Relaxed structures: Fm-3m Rb2O(100) on I-43d Bi4Si3O12(100)

5 cells of Rb2O(100) on 1 of Bi4Si3O12(100), with [01-3] along [001]; the film is strained by −3.4% and −3.4% in the plane and +1.1% along its normal. The learned potential PET-MAD placed the film on the substrate, for up to three pairs of terminations. DFT then relaxed up to 6 Å on each side of the interface, with the rest of the substrate held and the rest of the film rigid, and the same atoms of each slab alone.

The interface (32 Bi, 126 O, 60 Rb and 24 Si atoms), relaxed in r2SCAN+rVV10:
242
Lattice="10.2388 0 0 0 10.2388 0 0 0 57.6" pbc="T T F"
O 3.492 2.33 7.242
O 5.059 0.026 7.282
Si 4.612 1.431 7.943
O 4.052 5.006 8.389
O 1.182 4.825 8.507
Bi 3.845 8.925 8.51
O 5.817 2.278 8.698
Bi 1.823 2.095 8.755
O 9.797 1.547 9.142
O 5.632 8.186 9.149
Si 2.65 5.071 9.187
O 3.74 0.775 9.251
O 8.189 3.725 9.503
Bi 5.773 4.239 9.498
O 7.503 6.41 9.828
Bi 9.572 5.408 9.88
O 2.712 3.661 10.141
O 2.654 6.431 10.056
Si 9.009 2.445 10.178
Si 6.514 7.585 10.355
O 3.141 9.016 10.766
O 1.729 1.225 10.939
O 7.296 8.872 11.045
Bi 5.981 0.85 11.189
O 8.119 1.488 11.171
O 10.002 3.43 11.159
Bi 9.396 9.433 11.249
O 5.53 6.952 11.522
Si 2.539 0.011 11.649
O 5.628 3.016 11.625
O 9.674 7.285 11.684
Bi 3.343 6.974 11.984
Bi 1.866 3.362 12.154
O 1.183 5.471 12.287
O 3.84 4.78 12.415
O 3.794 0.629 12.518
O 1.363 9.545 12.572
Si 5.085 3.884 12.919
Si 0.015 6.396 12.921
O 6.462 0.614 13.3
O 8.897 9.624 13.3
O 6.337 4.734 13.529
O 9.021 5.505 13.529
Bi 8.508 3.389 13.744
Bi 6.85 6.85 13.744
O 4.505 2.945 14.132
O 0.614 7.294 14.132
Si 7.679 0 14.195
O 0.386 3.174 14.257
O 4.734 7.065 14.257
Bi 4.29 0.829 14.645
Bi 0.829 9.409 14.645
O 2.174 1.342 14.86
O 2.945 8.897 14.86
O 8.293 1.218 15.089
O 7.065 9.021 15.089
Si 1.28 2.56 15.475
Si 3.84 7.679 15.475
O 8.293 3.902 15.86
O 7.065 6.337 15.86
O 2.174 3.777 16.089
O 2.945 6.462 16.089
Bi 4.29 4.29 16.304
Bi 0.829 5.949 16.304
O 0.386 1.945 16.692
O 4.734 8.293 16.692
O 4.505 2.174 16.817
Si 7.679 5.119 16.754
O 0.614 8.065 16.817
Bi 8.508 1.73 17.205
Bi 6.85 8.508 17.205
O 6.337 0.386 17.42
O 9.021 9.853 17.42
O 6.462 4.505 17.649
O 8.897 5.734 17.649
Si 5.119 1.28 18.034
Si 0 8.959 18.034
O 3.777 4.505 18.42
O 1.342 5.734 18.42
O 3.902 0.386 18.649
O 1.218 9.853 18.649
Bi 1.73 1.73 18.864
Bi 3.389 8.508 18.864
O 5.734 2.174 19.252
Si 2.56 5.119 19.314
O 9.624 8.065 19.252
O 9.853 1.945 19.377
O 5.505 8.293 19.377
Bi 5.949 4.29 19.765
Bi 9.409 5.949 19.765
O 8.065 3.777 19.98
O 7.294 6.462 19.98
O 1.945 3.902 20.209
O 3.174 6.337 20.209
Si 8.959 2.56 20.594
Si 6.399 7.679 20.594
O 1.945 1.218 20.979
O 3.174 9.021 20.979
O 8.065 1.342 21.208
O 7.294 8.897 21.208
Bi 5.949 0.829 21.423
Bi 9.409 9.409 21.423
O 9.853 3.174 21.811
O 5.505 7.065 21.811
Si 2.56 0 21.874
O 5.734 2.945 21.936
O 9.624 7.294 21.936
Bi 1.73 3.389 22.324
Bi 3.389 6.85 22.324
O 3.902 4.734 22.539
O 1.218 5.505 22.539
O 3.777 0.597 22.786
O 1.353 9.644 22.793
Si 0.004 6.404 23.137
Si 5.123 3.85 23.164
O 6.405 0.54 23.51
O 8.872 9.592 23.537
O 6.371 4.775 23.681
O 9.057 5.521 23.819
Bi 6.826 6.886 23.947
Bi 8.455 3.426 23.962
O 4.529 2.913 24.325
O 0.625 7.32 24.335
Si 7.635 10.186 24.402
O 4.758 7.133 24.478
O 0.358 3.283 24.596
Bi 4.267 0.902 24.826
Bi 0.887 9.425 24.96
O 2.169 1.419 25.113
O 8.19 1.245 25.235
O 2.984 8.922 25.162
O 6.974 9.032 25.326
Si 1.282 2.627 25.788
Si 3.873 7.678 25.76
O 7.88 3.748 26.037
O 7.542 6.479 26.107
O 2.916 6.428 26.217
Bi 0.657 5.928 26.284
O 2.114 3.79 26.517
O 0.34 1.886 26.903
Si 7.791 5.073 27.037
O 0.569 7.978 27.02
O 4.765 8.071 27.027
Bi 8.587 1.706 27.241
Bi 4.112 4.76 27.168
O 8.886 9.797 27.256
Bi 6.994 8.194 27.395
O 9.293 5.149 27.657
O 6.563 5.023 28.051
Si 9.918 8.807 28.179
O 8.792 7.803 28.784
O 0.577 9.636 29.161
Rb 2.762 8.036 29.868
Rb 1.37 1.835 30.228
Rb 9.507 5.762 30.429
Rb 5.618 4.258 30.524
Rb 7.978 9.978 30.622
O 3.462 3.094 32.043
O 9.631 1.208 32.148
O 1.38 7.159 32.06
O 5.716 9.332 32.105
O 7.515 5.151 32.249
Rb 4.516 1.072 33.32
Rb 0.433 9.29 33.349
Rb 2.442 5.17 33.369
Rb 6.559 7.256 33.493
Rb 8.601 3.169 33.564
Rb 3.506 8.25 33.58
Rb 1.449 2.136 33.728
Rb 7.595 0.129 33.84
Rb 5.474 4.146 33.812
Rb 9.626 6.244 33.766
O 2.46 0.056 35.325
O 6.531 2.14 35.429
O 0.42 4.189 35.405
O 4.486 6.246 35.367
O 8.612 8.29 35.395
Rb 7.572 0.091 37.027
Rb 4.501 1.115 37.027
Rb 1.429 2.139 37.027
Rb 8.596 3.163 37.027
Rb 5.525 4.187 37.027
Rb 2.453 5.211 37.027
Rb 9.62 6.235 37.027
Rb 6.548 7.258 37.027
Rb 3.477 8.282 37.027
Rb 0.405 9.306 37.027
O 9.62 1.115 38.722
O 3.477 3.163 38.722
O 7.572 5.211 38.722
O 1.429 7.258 38.722
O 5.525 9.306 38.722
Rb 7.572 0.091 40.416
Rb 4.501 1.115 40.416
Rb 1.429 2.139 40.416
Rb 8.596 3.163 40.416
Rb 5.525 4.187 40.416
Rb 2.453 5.211 40.416
Rb 9.62 6.235 40.416
Rb 6.548 7.258 40.416
Rb 3.477 8.282 40.416
Rb 0.405 9.306 40.416
O 2.453 0.091 42.11
O 6.548 2.139 42.11
O 0.405 4.187 42.11
O 4.501 6.235 42.11
O 8.596 8.282 42.11
Rb 7.572 0.091 43.804
Rb 4.501 1.115 43.804
Rb 1.429 2.139 43.804
Rb 8.596 3.163 43.804
Rb 5.525 4.187 43.804
Rb 2.453 5.211 43.804
Rb 9.62 6.235 43.804
Rb 6.548 7.258 43.804
Rb 3.477 8.282 43.804
Rb 0.405 9.306 43.804
O 9.619 1.115 45.469
O 3.475 3.162 45.469
O 7.571 5.21 45.469
O 1.428 7.258 45.469
O 5.523 9.306 45.469
Rb 4.498 1.114 47.024
Rb 8.594 3.162 47.024
Rb 2.45 5.21 47.024
Rb 6.546 7.258 47.024
Rb 0.403 9.305 47.024
Rb 7.572 0.089 47.471
Rb 1.428 2.136 47.471
Rb 5.524 4.184 47.471
Rb 9.619 6.232 47.471
Rb 3.476 8.28 47.471
O 2.45 0.086 48.89
O 6.545 2.134 48.89
O 0.402 4.181 48.89
O 4.497 6.229 48.89
O 8.593 8.277 48.89
Rb 4.479 1.149 50.383
Rb 8.575 3.197 50.383
Rb 2.431 5.245 50.383
Rb 6.527 7.292 50.383
Rb 0.384 9.34 50.383

The strained slab of Fm-3m Rb2O(100) alone (30 O and 60 Rb atoms), relaxed in r2SCAN+rVV10:
90
Lattice="10.2388 0 0 0 10.2388 0 0 0 33.6" pbc="T T F"
Rb 7.508 0.148 6.863
Rb 1.364 2.197 6.862
Rb 5.46 4.243 6.862
Rb 9.554 6.293 6.862
Rb 3.414 8.336 6.863
O 9.54 1.202 8.305
O 3.396 3.248 8.305
O 7.492 5.296 8.304
O 1.349 7.344 8.305
O 5.445 9.391 8.306
Rb 4.416 1.199 9.748
Rb 8.513 3.249 9.748
Rb 2.37 5.296 9.749
Rb 6.465 7.342 9.749
Rb 0.322 9.392 9.748
Rb 7.489 0.181 10.186
Rb 1.344 2.227 10.187
Rb 5.439 4.273 10.186
Rb 9.537 6.323 10.186
Rb 3.394 8.37 10.187
O 2.368 0.179 11.72
O 6.464 2.227 11.72
O 0.321 4.275 11.72
O 4.416 6.322 11.72
O 8.512 8.37 11.72
Rb 7.487 0.18 13.413
Rb 4.416 1.204 13.413
Rb 1.344 2.228 13.413
Rb 8.511 3.252 13.413
Rb 5.44 4.276 13.413
Rb 2.368 5.299 13.413
Rb 9.535 6.323 13.413
Rb 6.464 7.347 13.413
Rb 3.392 8.371 13.413
Rb 0.32 9.395 13.413
O 9.535 1.204 15.108
O 3.392 3.252 15.108
O 7.487 5.299 15.108
O 1.344 7.347 15.108
O 5.44 9.395 15.108
Rb 7.487 0.18 16.802
Rb 4.416 1.204 16.802
Rb 1.344 2.228 16.802
Rb 8.511 3.252 16.802
Rb 5.44 4.276 16.802
Rb 2.368 5.299 16.802
Rb 9.535 6.323 16.802
Rb 6.464 7.347 16.802
Rb 3.392 8.371 16.802
Rb 0.32 9.395 16.802
O 2.368 0.18 18.496
O 6.464 2.228 18.496
O 0.32 4.276 18.496
O 4.416 6.323 18.496
O 8.511 8.371 18.496
Rb 7.487 0.18 20.191
Rb 4.416 1.204 20.191
Rb 1.344 2.228 20.191
Rb 8.511 3.252 20.191
Rb 5.44 4.276 20.191
Rb 2.368 5.299 20.191
Rb 9.535 6.323 20.191
Rb 6.464 7.347 20.191
Rb 3.392 8.371 20.191
Rb 0.32 9.395 20.191
O 9.534 1.203 21.855
O 3.391 3.251 21.855
O 7.486 5.299 21.855
O 1.343 7.347 21.855
O 5.438 9.394 21.855
Rb 4.413 1.203 23.41
Rb 8.509 3.251 23.41
Rb 2.366 5.298 23.41
Rb 6.461 7.346 23.41
Rb 0.318 9.394 23.41
Rb 7.487 0.177 23.857
Rb 1.344 2.225 23.857
Rb 5.439 4.273 23.857
Rb 9.535 6.321 23.857
Rb 3.391 8.368 23.857
O 2.365 0.174 25.276
O 6.46 2.222 25.276
O 0.317 4.27 25.276
O 4.412 6.318 25.276
O 8.508 8.365 25.276
Rb 4.394 1.238 26.769
Rb 8.49 3.285 26.769
Rb 2.347 5.333 26.769
Rb 6.442 7.381 26.769
Rb 0.299 9.429 26.769
